Relaxed structures: F-43m HoNiSb(100) on Pm-3m BaSnO3(100)

4 cells of HoNiSb(100) on 5 of BaSnO3(100), with [01-1] along [012]; the film is strained by +3.9% and +3.9% in the plane and −1.6% along its normal. The learned potential PET-MAD placed the film on the substrate, for up to three pairs of terminations. DFT then relaxed up to 6 Å on each side of the interface, with the rest of the substrate held and the rest of the film rigid, and the same atoms of each slab alone.

The interface (25 Ba, 32 Ho, 32 Ni, 75 O, 32 Sb and 25 Sn atoms), relaxed in r2SCAN+rVV10:
221
Lattice="4.1233 8.2465 0 -8.2465 4.1233 0 0 0 60.48" pbc="T T F"
O -2.065 2.06 7.935
O -6.188 6.183 7.935
O -2.065 6.183 7.935
O 2.059 6.183 7.935
O -2.065 10.307 7.935
Ba -8.245 4.122 8.059
Ba -4.122 4.122 8.059
Ba 0.001 4.122 8.059
Ba -4.122 8.245 8.059
Ba 0.001 8.245 8.059
Sn -2.063 2.059 9.974
O 0 2.06 9.995
O -6.184 4.122 9.995
O -2.061 4.122 9.995
Sn -6.186 6.183 9.974
O -4.123 6.183 9.995
Sn -2.063 6.183 9.974
O 0 6.183 9.995
Sn 2.061 6.183 9.974
O -6.184 8.245 9.995
O -2.061 8.245 9.995
O 2.062 8.245 9.995
O -4.123 10.307 9.995
Sn -2.063 10.306 9.974
O 0 10.307 9.995
O -2.063 2.062 12.044
O -6.186 6.185 12.044
O -2.063 6.185 12.044
O 2.061 6.185 12.044
O -2.063 10.309 12.044
Ba -4.126 4.12 12.073
Ba -0.003 4.12 12.073
Ba -4.126 8.244 12.073
Ba -0.002 8.244 12.073
Ba 4.121 8.244 12.073
O -4.123 2.062 14.108
Sn -2.062 2.062 14.108
O 0 2.062 14.108
O -6.185 4.123 14.108
O -2.062 4.123 14.108
O 2.062 4.123 14.108
Sn -6.185 6.185 14.108
O -4.123 6.185 14.108
Sn -2.062 6.185 14.108
O 0 6.185 14.108
Sn 2.062 6.185 14.108
O -2.062 8.247 14.108
O 2.062 8.246 14.108
O -4.123 10.308 14.108
Sn -2.062 10.308 14.108
Ba 0 0 16.169
O -2.062 2.062 16.169
Ba -4.123 4.123 16.169
Ba 0 4.123 16.169
O -6.185 6.185 16.169
O -2.062 6.185 16.169
O 2.062 6.185 16.169
Ba -4.123 8.246 16.169
Ba 0 8.246 16.169
O -2.062 10.308 16.169
O -4.123 2.062 18.231
Sn -2.062 2.062 18.231
O 0 2.062 18.231
O -6.185 4.123 18.231
O -2.062 4.123 18.231
O 2.062 4.123 18.231
Sn -6.185 6.185 18.231
O -4.123 6.185 18.231
Sn -2.062 6.185 18.231
O 0 6.185 18.231
Sn 2.062 6.185 18.231
O -2.062 8.247 18.231
O 2.062 8.246 18.231
O -4.123 10.308 18.231
Sn -2.062 10.308 18.231
Ba 0 0 20.293
O -2.062 2.062 20.293
Ba -4.123 4.123 20.293
Ba 0 4.123 20.293
O -6.185 6.185 20.293
O -2.062 6.185 20.293
O 2.062 6.185 20.293
Ba -4.123 8.246 20.293
Ba 0 8.246 20.293
O -2.062 10.308 20.293
O -6.185 4.123 22.341
O -4.119 6.209 22.302
O -4.128 10.284 22.303
O 0.005 2.045 22.403
O -4.129 2.078 22.403
Sn -2.062 2.061 22.365
O -2.05 4.108 22.353
O 2.028 4.122 22.379
Sn -6.176 6.187 22.35
Sn -2.063 6.181 22.371
O 0 6.185 22.391
Sn 2.062 6.188 22.371
O -2.028 8.247 22.378
O 2.05 8.261 22.352
Sn -2.071 10.305 22.351
Ba -4.131 4.135 24.333
Ba -4.116 12.358 24.333
Ba 0.013 4.145 24.398
O -6.015 6.166 24.409
Ba -4.123 8.246 24.359
Ba -0.014 8.224 24.398
O -2.231 10.326 24.41
O -2.061 2.061 24.487
O -2.147 6.113 24.456
O 2.146 6.258 24.457
O -0.077 1.98 26.229
O -4.047 2.142 26.228
O -6.186 4.122 26.153
O -6.155 8.101 26.235
O -2.092 8.391 26.238
O -0.001 6.185 26.364
Sn -6.355 6.099 26.458
Sn -1.892 10.394 26.46
Sn -2.062 2.06 26.568
Sn 1.979 5.937 26.664
Sn -1.981 6.431 26.666
O -1.838 3.717 27.659
O 1.836 8.649 27.659
O -4.833 6.024 27.757
O -3.418 10.467 27.756
Ni -3.387 4.784 27.887
Ni 3.386 7.585 27.883
Ho -1.019 4.062 29.644
Ho 1.012 8.295 29.642
Sb 0.094 1.024 29.807
Sb -4.226 3.088 29.805
Ho -5.167 6.252 29.822
Ho -3.09 10.227 29.82
Sb 1.979 5.141 29.865
Sb -1.987 7.215 29.866
Ni -2.066 2.054 31.258
Ni -6.19 4.115 31.362
Ni -0.004 6.177 31.378
Ni -4.127 8.238 31.448
Ho -0.026 1.017 32.894
Ho -4.107 3.09 32.893
Sb -1.026 4.119 32.858
Ho 2.057 5.154 32.92
Sb -5.165 6.177 32.929
Ho -2.066 7.199 32.92
Sb 1.017 8.235 32.857
Sb -3.09 10.3 32.929
Ni 1.026 3.084 34.443
Ni -3.097 5.146 34.443
Ni 3.088 7.207 34.443
Ni -1.036 9.269 34.443
Sb -0.005 1.022 35.987
Sb -4.128 3.084 35.987
Ho -1.036 4.115 35.987
Sb 2.057 5.146 35.987
Ho -5.159 6.177 35.987
Sb -2.066 7.207 35.987
Ho 1.026 8.238 35.987
Ho -3.097 10.3 35.987
Ni -2.066 2.053 37.531
Ni -6.19 4.115 37.531
Ni -0.005 6.177 37.531
Ni -4.128 8.238 37.531
Ho -0.005 1.022 39.075
Ho -4.128 3.084 39.075
Sb -1.036 4.115 39.075
Ho 2.057 5.146 39.075
Sb -5.159 6.177 39.075
Ho -2.066 7.207 39.075
Sb 1.026 8.238 39.075
Sb -3.097 10.3 39.075
Ni 1.026 3.084 40.618
Ni -3.097 5.146 40.618
Ni 3.088 7.207 40.618
Ni -1.036 9.269 40.618
Sb -0.005 1.022 42.162
Sb -4.128 3.084 42.162
Ho -1.036 4.115 42.162
Sb 2.057 5.146 42.162
Ho -5.159 6.177 42.162
Sb -2.066 7.207 42.162
Ho 1.026 8.238 42.162
Ho -3.097 10.3 42.162
Ni -2.066 2.053 43.706
Ni -6.19 4.115 43.706
Ni -0.005 6.177 43.706
Ni -4.128 8.238 43.706
Ho -0.005 1.022 45.25
Ho -4.128 3.084 45.25
Sb -1.036 4.115 45.25
Ho 2.057 5.146 45.25
Sb -5.159 6.177 45.25
Ho -2.066 7.207 45.25
Sb 1.026 8.238 45.25
Sb -3.097 10.3 45.25
Ni 1.026 3.084 46.794
Ni -3.097 5.146 46.794
Ni 3.088 7.207 46.794
Ni -1.036 9.269 46.794
Sb -0.005 1.012 48.349
Sb -4.12 3.095 48.348
Sb 2.065 5.157 48.348
Sb -2.067 7.197 48.349
Ho -1.025 4.112 48.355
Ho -5.164 6.184 48.355
Ho 1.021 8.245 48.355
Ho -3.087 10.297 48.355
Ni -2.064 2.057 49.892
Ni -6.187 4.119 49.89
Ni -0.002 6.18 49.89
Ni -4.125 8.242 49.892
Ho -0.043 0.94 51.431
Ho -4.078 3.179 51.427
Ho 2.107 5.241 51.427
Ho -2.104 7.125 51.431
Sb -1.022 4.117 51.5
Sb -5.162 6.187 51.501
Sb 1.023 8.248 51.501
Sb -3.084 10.302 51.5
Ni 1.028 3.088 52.468
Ni -1.034 9.273 52.468

The strained slab of F-43m HoNiSb(100) alone (32 Ho, 32 Ni and 32 Sb atoms), relaxed in r2SCAN+rVV10:
96
Lattice="4.1233 8.2465 0 -8.2465 4.1233 0 0 0 38.4" pbc="T T F"
Ni -3.099 5.139 7.492
Ni 3.086 7.201 7.492
Sb -0.001 1.028 8.355
Sb -4.137 3.066 8.355
Ho -0.958 4.069 8.443
Sb 2.048 5.128 8.355
Ho -5.243 6.211 8.443
Sb -2.063 7.213 8.355
Ho 0.942 8.273 8.443
Ho -3.019 10.253 8.443
Ni -2.068 2.046 9.981
Ni -6.191 4.108 9.981
Ni -0.006 6.17 9.981
Ni -4.13 8.231 9.981
Ho -0.012 1.005 11.477
Ho -4.124 3.089 11.477
Sb -1.03 4.105 11.489
Ho 2.061 5.151 11.477
Sb -5.167 6.173 11.489
Ho -2.074 7.19 11.477
Sb 1.018 8.235 11.489
Sb -3.092 10.29 11.489
Ni 1.025 3.078 13.023
Ni -3.098 5.139 13.023
Ni 3.087 7.201 13.023
Ni -1.037 9.262 13.023
Sb -0.006 1.016 14.567
Sb -4.129 3.078 14.567
Ho -1.036 4.108 14.567
Sb 2.056 5.139 14.567
Ho -5.16 6.17 14.567
Sb -2.067 7.201 14.567
Ho 1.025 8.232 14.567
Ho -3.098 10.293 14.567
Ni -2.067 2.047 16.111
Ni -6.191 4.108 16.111
Ni -0.006 6.17 16.111
Ni -4.129 8.232 16.111
Ho -0.006 1.016 17.655
Ho -4.129 3.078 17.655
Sb -1.036 4.108 17.655
Ho 2.056 5.139 17.655
Sb -5.16 6.17 17.655
Ho -2.067 7.201 17.655
Sb 1.025 8.232 17.655
Sb -3.098 10.293 17.655
Ni 1.025 3.078 19.199
Ni -3.098 5.139 19.199
Ni 3.087 7.201 19.199
Ni -1.037 9.262 19.199
Sb -0.006 1.016 20.742
Sb -4.129 3.078 20.742
Ho -1.036 4.108 20.742
Sb 2.056 5.139 20.742
Ho -5.16 6.17 20.742
Sb -2.067 7.201 20.742
Ho 1.025 8.232 20.742
Ho -3.098 10.293 20.742
Ni -2.067 2.047 22.286
Ni -6.191 4.108 22.286
Ni -0.006 6.17 22.286
Ni -4.129 8.232 22.286
Ho -0.006 1.016 23.83
Ho -4.129 3.078 23.83
Sb -1.036 4.108 23.83
Ho 2.056 5.139 23.83
Sb -5.16 6.17 23.83
Ho -2.067 7.201 23.83
Sb 1.025 8.232 23.83
Sb -3.098 10.293 23.83
Ni 1.025 3.078 25.374
Ni -3.098 5.139 25.374
Ni 3.087 7.201 25.374
Ni -1.037 9.262 25.374
Sb -0.006 1.006 26.929
Sb -4.121 3.089 26.928
Ho -1.026 4.106 26.935
Sb 2.064 5.15 26.928
Ho -5.165 6.177 26.935
Sb -2.068 7.191 26.929
Ho 1.02 8.239 26.935
Ho -3.088 10.29 26.935
Ni -2.065 2.05 28.472
Ni -6.188 4.112 28.471
Ni -0.003 6.174 28.471
Ni -4.126 8.235 28.472
Ho -0.044 0.933 30.011
Ho -4.079 3.172 30.007
Ho 2.106 5.234 30.007
Ho -2.105 7.118 30.011
Sb -1.023 4.111 30.08
Sb -5.163 6.18 30.081
Sb 1.022 8.242 30.081
Sb -3.085 10.296 30.08
Ni 1.027 3.081 31.049
Ni -1.035 9.266 31.049
